Relaxed crystal structures

LaSc4Cu5 (P4/mmm), relaxed in r2SCAN:
{"group": "P4/mmm", "cell": {"a": 3.283, "c": 16.83}, "sites": [["La", "1a", 0, 0, 0], ["Sc", "2g", 0, 0, 0.2153], ["Sc", "2g", 0, 0, 0.4049], ["Cu", "1d", 0.5, 0.5, 0.5], ["Cu", "2h", 0.5, 0.5, 0.1294], ["Cu", "2h", 0.5, 0.5, 0.3081]]}

LaSc4Ag5 (P4/mmm), relaxed in r2SCAN:
{"group": "P4/mmm", "cell": {"a": 3.452, "c": 17.805}, "sites": [["La", "1a", 0, 0, 0], ["Sc", "2g", 0, 0, 0.2158], ["Sc", "2g", 0, 0, 0.4051], ["Ag", "1d", 0.5, 0.5, 0.5], ["Ag", "2h", 0.5, 0.5, 0.1276], ["Ag", "2h", 0.5, 0.5, 0.3093]]}

Sc2Ni2Tl (P4/mbm), relaxed in r2SCAN:
{"group": "P4/mbm", "cell": {"a": 7.173, "c": 3.315}, "sites": [["Sc", "4h", 0.1709, 0.6709, 0.5], ["Ni", "4g", 0.3792, 0.8792, 0], ["Tl", "2a", 0, 0, 0]]}

Sc2Pd2Tl (Cmmm), relaxed in r2SCAN:
{"group": "Cmmm", "cell": {"a": 3.954, "b": 14.79, "c": 3.383}, "sites": [["Sc", "4i", 0, 0.1344, 0], ["Pd", "4j", 0, 0.3112, 0.5], ["Tl", "2c", 0.5, 0, 0.5]]}
